Relaxed surfaces of ZrWN2 (Pnma)

Miller indices refer to the conventional cell with roughly a = 5.5 Å, b = 3.0 Å, c = 10.5 Å. A slab's termination, or an adsorbate's site, needn't be the most stable one. Unless it was free, the lattice is the bulk crystal's, which may come from another functional.

A (101) slab (24 N, 12 W and 12 Zr atoms), relaxed in r2SCAN:
48
Lattice="3.0566 0 0 0 11.8181 0 0 0 30.3238" pbc="T T F"
Zr 0.764 5.153 7.789
N 2.292 6.698 8.169
N 2.292 3.892 8.825
N 2.292 9.875 8.869
Zr 0.764 8.087 9.049
W 0.764 11.196 9.577
N 0.764 1.357 9.898
W 2.292 5.646 10.15
W 0.764 3.391 10.26
N 2.292 7.76 10.74
W 2.292 9.85 11.105
Zr 2.292 1.137 11.563
N 0.764 5.292 11.579
N 0.764 11.198 11.685
N 0.764 2.653 12.274
Zr 0.764 7.538 12.398
Zr 2.292 4.237 12.943
N 2.292 9.14 13.147
N 2.292 0.563 13.829
N 2.292 6.462 13.794
Zr 0.764 10.633 13.959
W 0.764 1.986 14.344
N 0.764 4.088 14.649
W 2.292 8.247 15.063
W 0.764 6.174 15.261
N 2.292 10.333 15.675
W 2.292 0.617 15.98
Zr 2.292 3.787 16.365
N 0.764 2.04 16.495
N 0.764 7.958 16.53
N 0.764 5.28 17.176
Zr 0.764 10.183 17.38
Zr 2.292 6.882 17.925
N 2.292 11.767 18.049
N 2.292 3.223 18.639
N 2.292 9.128 18.745
Zr 0.764 1.465 18.761
W 0.764 4.571 19.219
N 0.764 6.66 19.583
W 2.292 11.029 20.063
W 0.764 8.775 20.173
N 2.292 1.245 20.425
W 2.292 3.225 20.747
Zr 2.292 6.334 21.275
N 0.764 4.546 21.455
N 0.764 10.528 21.499
N 0.764 7.722 22.154
Zr 2.292 9.267 22.535

A (111) slab (32 N, 16 W and 16 Zr atoms), relaxed in r2SCAN:
64
Lattice="6.3324 0 0 1.4754 10.7739 0 0 0 25.3184" pbc="T T F"
Zr 1.486 9.48 7.712
N 5.825 8.23 7.861
W 4.644 9.821 7.922
Zr 3.875 7.065 8.343
W 7.011 6.627 8.404
N 5.835 2.889 8.465
N 2.398 5.382 8.749
N 5.37 5.509 8.734
N 2.965 10.739 8.657
N 6.337 10.753 8.751
Zr 3.997 3.774 9.231
N 1.9 8.023 9.266
W 0.661 4.188 9.355
N 2.129 2.588 9.631
Zr 6.367 1.337 9.703
W 3.095 0.763 9.856
Zr 6.287 8.874 10.145
W 3.199 9.334 10.308
N 4.275 7.56 10.483
W 5.631 5.905 10.841
N 4.463 2.083 10.893
Zr 2.354 6.434 10.877
N 3.882 4.758 11.252
N 1.464 10.099 11.284
N 0.978 4.673 11.437
N 4.883 10.138 11.449
Zr 2.478 2.971 11.816
N 6.726 7.356 11.846
W 5.54 3.536 11.936
N 0.557 1.87 12.255
W 1.645 0.093 12.422
Zr 4.944 0.648 12.568
Zr 4.77 8.13 12.75
W 1.736 8.685 12.897
N 2.825 6.908 13.063
W 4.174 5.243 13.382
N 2.988 1.422 13.472
Zr 0.904 5.807 13.502
N 2.403 4.106 13.881
N 6.307 9.415 13.87
N 3.393 9.453 14.035
N 5.832 4.021 14.067
Zr 1.028 2.345 14.441
N 5.251 6.695 14.425
W 4.082 2.873 14.478
N 5.439 1.219 14.835
W 1.658 10.218 15.01
Zr 4.902 10.678 15.173
W 6.619 8.016 15.462
Zr 3.347 7.441 15.615
N 1.253 6.191 15.687
W 2.72 4.591 15.964
N 1.481 0.756 16.053
Zr 5.717 5.005 16.087
N 4.344 3.27 16.584
N 0.983 3.396 16.57
N 4.852 8.799 16.568
N 1.892 8.813 16.661
W 2.703 2.151 16.915
N 3.879 5.889 16.854
Zr 5.838 1.713 16.976
W 6.545 9.732 17.396
N 3.888 0.548 17.457
Zr 3.371 10.072 17.606

A (112) slab (40 N, 20 W and 20 Zr atoms), relaxed in r2SCAN:
80
Lattice="6.3324 0 0 2.9508 11.7292 0 0 0 26.7609" pbc="T T F"
N 2.747 3.642 7.647
N 3.869 6.562 7.751
N 0.984 0.263 8.342
Zr 2.92 1.684 8.297
W 5.12 10.244 8.548
Zr 4.321 4.747 8.634
N 6.808 8.952 8.578
N 3.455 9.081 8.582
Zr 8.316 10.744 8.574
W 6.109 1.903 8.726
W 1.148 4.113 8.688
N 6.513 5.904 8.743
Zr 2.069 7.296 8.702
W 5.074 7.609 8.879
N 6.34 11.412 9.641
N 4.371 2.468 9.753
N 1.512 2.477 9.926
N 2.562 5.245 9.977
Zr 1.42 0.318 10.673
W 3.757 8.984 10.71
N 8.733 10.709 10.737
N 1.993 7.783 10.889
Zr 6.797 9.501 10.885
W 4.634 0.727 10.99
W 6.052 2.957 11.037
Zr 6.912 5.885 11.035
N 5.431 7.652 11.038
Zr 3.041 3.474 11.326
N 4.977 4.725 11.264
W 3.662 6.433 11.277
N 4.831 10.2 12.017
N 2.917 1.257 12.121
N 6.358 1.237 12.276
N 1.072 4.004 12.386
W 2.252 7.725 13.042
Zr 2.88 10.72 13.043
N 7.255 9.462 13.149
N 6.835 6.53 13.324
Zr 5.319 8.282 13.294
W 4.62 1.701 13.406
N 3.923 6.421 13.437
W 6.138 11.25 13.355
Zr 5.44 4.669 13.467
N 3.504 3.489 13.612
Zr 1.546 2.231 13.718
W 2.174 5.227 13.719
N 3.354 8.947 14.375
N 4.401 11.714 14.485
N 7.841 11.694 14.64
N 5.927 2.751 14.744
Zr 7.717 9.477 15.435
W 7.097 6.518 15.484
N 5.781 8.226 15.497
N 5.327 5.299 15.723
Zr 3.847 7.066 15.726
W 4.706 9.995 15.724
W 3.173 0.495 15.771
Zr 3.962 3.45 15.876
N 2.433 5.168 15.872
N 2.025 2.242 16.023
Zr 6.388 0.904 16.088
W 7.002 3.967 16.051
N 8.196 7.707 16.784
N 2.914 10.474 16.835
N 6.387 10.483 17.008
N 4.418 1.539 17.12
W 5.684 5.342 17.881
N 4.246 7.047 18.018
W 4.65 11.048 18.035
Zr 2.357 5.655 18.059
Zr 6.438 8.204 18.127
W 3.278 8.839 18.073
Zr 2.443 2.207 18.187
W 5.639 2.707 18.213
N 7.303 3.87 18.179
N 3.951 4 18.183
N 0.491 0.959 18.419
Zr 7.838 11.267 18.464
N 6.89 6.389 19.01
N 8.012 9.31 19.114

A (103) slab (32 N, 16 W and 16 Zr atoms), relaxed in r2SCAN:
64
Lattice="3.0566 0 0 0 19.6397 0 0 0 26.1884" pbc="T T F"
N 2.292 0.807 7.672
N 2.292 6.627 7.8
W 0.764 8.058 7.822
N 2.292 16.328 7.934
W 2.292 18.563 8.185
N 0.764 12.423 8.377
Zr 2.292 14.1 8.41
Zr 2.292 10.807 8.696
Zr 0.764 1.742 8.803
N 2.292 3.523 8.792
Zr 0.764 5.163 8.815
W 0.764 16.8 9.262
N 0.764 18.991 9.477
N 0.764 9.227 9.569
W 2.292 7.743 9.785
N 0.764 14.77 9.919
N 2.292 5.77 10.459
W 0.764 12.811 10.596
N 2.292 1.481 10.707
W 2.292 3.638 10.931
N 2.292 11.301 10.872
Zr 2.292 18.82 11.174
N 0.764 17.07 11.347
Zr 2.292 15.366 11.527
Zr 0.764 9.799 11.833
N 2.292 8.117 11.925
W 0.764 1.951 12.146
Zr 0.764 6.384 12.06
N 0.764 4.102 12.367
N 0.764 13.854 12.477
W 2.292 12.347 12.738
N 0.764 19.491 12.702
N 2.292 10.392 13.486
W 0.764 17.536 13.451
N 2.292 16.029 13.711
N 2.292 6.141 13.821
W 2.292 8.293 14.043
Zr 2.292 3.86 14.129
N 0.764 2.126 14.263
Zr 2.292 0.444 14.355
Zr 0.764 14.517 14.661
N 2.292 12.813 14.842
Zr 0.764 11.063 15.015
W 0.764 6.606 15.257
N 0.764 18.582 15.316
N 0.764 8.763 15.481
W 2.292 17.073 15.592
N 0.764 4.474 15.729
N 2.292 15.113 16.27
W 0.764 2.5 16.403
N 2.292 1.017 16.62
N 2.292 10.892 16.711
W 2.292 13.084 16.927
Zr 2.292 5.081 17.373
N 0.764 6.72 17.396
Zr 2.292 8.502 17.385
Zr 0.764 19.076 17.492
Zr 0.764 15.783 17.778
N 2.292 17.46 17.811
W 0.764 11.32 18.004
N 0.764 13.555 18.254
W 2.292 2.185 18.366
N 0.764 3.616 18.388
N 0.764 9.437 18.517

A (011) slab (32 N, 16 W and 16 Zr atoms), relaxed in r2SCAN:
64
Lattice="5.5458 0 0 0 10.8745 0 0 0 26.1592" pbc="T T F"
Zr 2.994 5.305 7.676
Zr 5.325 10.742 7.676
N 1.383 1.079 7.924
N 1.39 6.516 7.924
W 3.121 2.053 8.449
W 5.197 7.49 8.449
N 4.602 3.574 8.625
N 3.717 9.011 8.625
N 1.942 3.774 8.678
N 0.831 9.211 8.678
W 0.298 5.079 9.123
W 2.475 10.516 9.123
N 4.384 0.722 9.44
N 3.935 6.159 9.44
Zr 0.516 2.225 9.707
Zr 2.257 7.663 9.707
Zr 3.255 4.205 10.459
Zr 5.064 9.642 10.459
N 1.256 0.211 10.866
N 1.516 5.648 10.866
W 3.171 1.156 11.167
W 5.147 6.593 11.167
N 4.682 2.662 11.612
N 1.899 2.777 11.629
N 3.636 8.099 11.612
N 0.874 8.214 11.629
W 0.377 4.275 12.07
W 2.396 9.712 12.07
N 3.998 5.263 12.376
N 4.32 10.7 12.376
Zr 0.515 1.313 12.76
Zr 2.258 6.751 12.76
Zr 3.288 3.265 13.399
Zr 5.031 8.702 13.399
N 1.547 4.752 13.783
N 1.226 10.189 13.783
W 3.15 0.304 14.09
W 5.169 5.741 14.09
N 4.672 1.801 14.53
N 1.909 1.916 14.547
N 3.647 7.238 14.53
N 0.863 7.354 14.547
W 0.399 3.422 14.992
W 2.374 8.859 14.992
N 4.029 4.367 15.293
N 4.289 9.805 15.293
Zr 0.482 0.373 15.701
Zr 2.291 5.81 15.701
Zr 3.289 2.353 16.452
Zr 5.029 7.79 16.452
N 1.611 3.856 16.719
N 1.162 9.293 16.719
W 5.248 4.936 17.036
W 3.071 10.373 17.036
N 4.715 0.804 17.481
N 1.829 1.004 17.534
N 3.604 6.241 17.481
N 0.944 6.442 17.534
W 0.349 2.525 17.71
W 2.424 7.962 17.71
N 4.156 3.499 18.236
N 4.163 8.937 18.236
Zr 2.552 4.71 18.484
Zr 0.221 10.148 18.484

A (110) slab (32 N, 16 W and 16 Zr atoms), relaxed in r2SCAN:
64
Lattice="6.3324 0 0 0 10.436 0 0 0 26.1767" pbc="T T F"
Zr 0.04 8.926 7.691
W 3.209 9.31 7.841
N 4.375 7.744 8.14
N 1.519 10.325 8.336
N 4.914 0.034 8.358
N 1.949 2.499 8.744
Zr 2.417 6.751 8.922
W 5.529 6.325 9.078
Zr 0.127 1.445 9.242
W 3.136 1.029 9.283
N 0.431 7.909 9.553
N 3.885 5.28 9.657
N 0.91 5.274 9.781
N 4.572 2.506 9.945
Zr 4.833 8.95 10.209
Zr 2.446 3.696 10.343
W 1.757 9.424 10.276
W 5.505 4.217 10.587
N 2.803 7.737 10.87
N 0.012 0.001 10.992
N 3.433 0.035 11.18
N 0.561 2.678 11.276
Zr 0.871 6.775 11.525
W 4.133 6.24 11.607
W 1.656 1.018 11.95
Zr 4.928 1.593 11.951
N 5.248 7.9 12.228
N 2.389 5.261 12.323
N 5.822 5.179 12.483
N 2.984 2.568 12.626
Zr 3.306 8.895 12.921
W 0.277 9.445 12.936
W 4.057 4.227 13.241
Zr 1.029 3.677 13.256
N 1.351 7.786 13.55
N 4.845 10.397 13.693
N 1.945 0.043 13.853
N 5.419 2.682 13.949
W 2.679 6.236 14.226
Zr 5.739 6.811 14.226
W 0.202 1.022 14.57
Zr 3.464 1.557 14.651
N 3.773 7.896 14.9
N 0.901 5.253 14.997
N 4.322 5.219 15.185
N 1.532 2.519 15.307
W 5.162 9.435 15.589
Zr 1.889 8.914 15.833
W 2.578 4.206 15.901
Zr 5.834 3.732 15.967
N 6.095 7.724 16.232
N 3.425 0.056 16.396
N 0.449 0.062 16.52
N 3.903 2.691 16.623
W 1.199 6.247 16.893
Zr 4.208 6.663 16.935
W 5.138 1.107 17.098
Zr 1.918 1.533 17.255
N 2.385 7.717 17.433
N 2.815 5.107 17.84
N 5.753 5.252 17.819
N 6.292 2.526 18.036
W 1.126 4.092 18.336
Zr 4.294 3.708 18.486

A (102) slab (24 N, 12 W and 12 Zr atoms), relaxed in r2SCAN with the first 20 atoms held:
48
Lattice="3.0566 0 0 0 15.2294 0 0 0 26.6106" pbc="T T F"
Zr 2.292 4.154 11.265
N 2.292 6.481 11.3
W 2.292 12.81 11.421
N 0.764 14.319 11.51
N 2.292 10.733 11.76
W 2.292 8.568 11.883
W 0.764 6.662 12.801
N 0.764 4.497 12.923
N 2.292 0.911 13.174
W 0.764 2.42 13.263
N 0.764 8.748 13.383
Zr 0.764 11.076 13.419
N 2.292 12.819 13.589
Zr 0.764 14.495 13.831
Zr 2.292 4.773 14.653
N 0.764 6.449 14.895
Zr 2.292 8.193 15.065
N 2.292 10.52 15.101
W 2.292 1.619 15.221
N 0.764 3.128 15.31
N 2.292 2.569 7.693
N 2.292 6.476 8.138
W 2.292 4.581 8.395
W 0.764 2.393 8.886
N 0.764 0.381 9.219
N 2.292 12.115 9.317
Zr 0.764 7.17 9.465
W 0.764 13.613 9.537
N 0.764 4.64 9.662
N 2.292 8.867 9.749
Zr 0.764 10.472 10.054
Zr 2.292 0.691 10.881
N 0.764 2.394 11.066
N 2.292 14.766 15.57
W 2.292 12.62 15.69
W 0.764 10.646 16.623
N 0.764 8.488 16.736
N 2.292 4.932 16.973
W 0.764 6.426 17.038
N 0.764 12.76 17.238
Zr 0.764 15.219 17.208
N 2.292 1.606 17.482
Zr 0.764 3.242 17.55
Zr 2.292 8.756 18.474
Zr 2.292 11.989 18.71
N 0.764 10.37 18.812
W 2.292 5.737 18.912
N 0.764 7.141 19.212

A (012) slab (32 N, 16 W and 16 Zr atoms), relaxed in r2SCAN:
64
Lattice="5.5458 0 0 0 12.0947 0 0 0 25.8702" pbc="T T F"
Zr 5.316 0.759 7.778
W 4.997 9.673 7.87
N 3.669 11.049 8.148
N 1.367 1.916 8.289
N 4.035 8.069 8.338
N 0.857 11.044 8.315
W 3.077 2.763 9.029
Zr 3.201 6.105 9.017
W 2.446 0.23 9.116
Zr 2.247 9.366 9.055
N 4.598 4.252 9.558
N 1.54 7.23 9.592
N 4.325 1.234 9.681
N 1.927 4.359 9.663
W 5.204 8.071 10.168
Zr 5.09 11.233 10.246
Zr 0.493 2.662 10.277
W 0.374 5.602 10.463
N 3.641 9.399 10.931
N 1.237 0.393 10.952
N 3.992 6.504 10.974
N 0.91 9.488 10.998
W 3.142 1.235 11.466
Zr 3.288 4.347 11.478
Zr 2.269 7.795 11.763
W 2.402 10.83 11.761
N 4.676 2.596 12.229
N 1.89 2.712 12.285
N 1.543 5.655 12.255
N 4.305 11.746 12.322
W 5.161 6.5 12.8
Zr 5.039 9.544 12.811
Zr 0.506 1.005 13.06
W 0.385 4.05 13.071
N 1.241 10.898 13.548
N 4.003 4.894 13.615
N 3.656 7.838 13.585
N 0.869 7.954 13.641
Zr 3.276 2.755 14.107
W 3.144 11.815 14.11
Zr 2.257 6.203 14.392
W 2.404 9.315 14.404
N 4.635 1.062 14.873
N 1.905 1.151 14.94
N 1.554 4.046 14.896
N 4.309 10.157 14.918
W 5.172 4.947 15.407
Zr 5.052 7.888 15.593
Zr 0.456 11.411 15.624
W 0.342 2.479 15.702
N 3.619 6.191 16.207
N 1.221 9.316 16.189
N 4.006 3.32 16.278
N 0.948 6.298 16.312
Zr 3.299 1.183 16.815
W 2.469 7.787 16.841
W 3.1 10.319 16.754
Zr 2.344 4.445 16.853
N 1.511 2.481 17.532
N 4.179 8.633 17.582
N 4.689 11.601 17.556
N 1.877 11.596 17.722
W 0.549 0.876 18
Zr 0.229 9.79 18.092
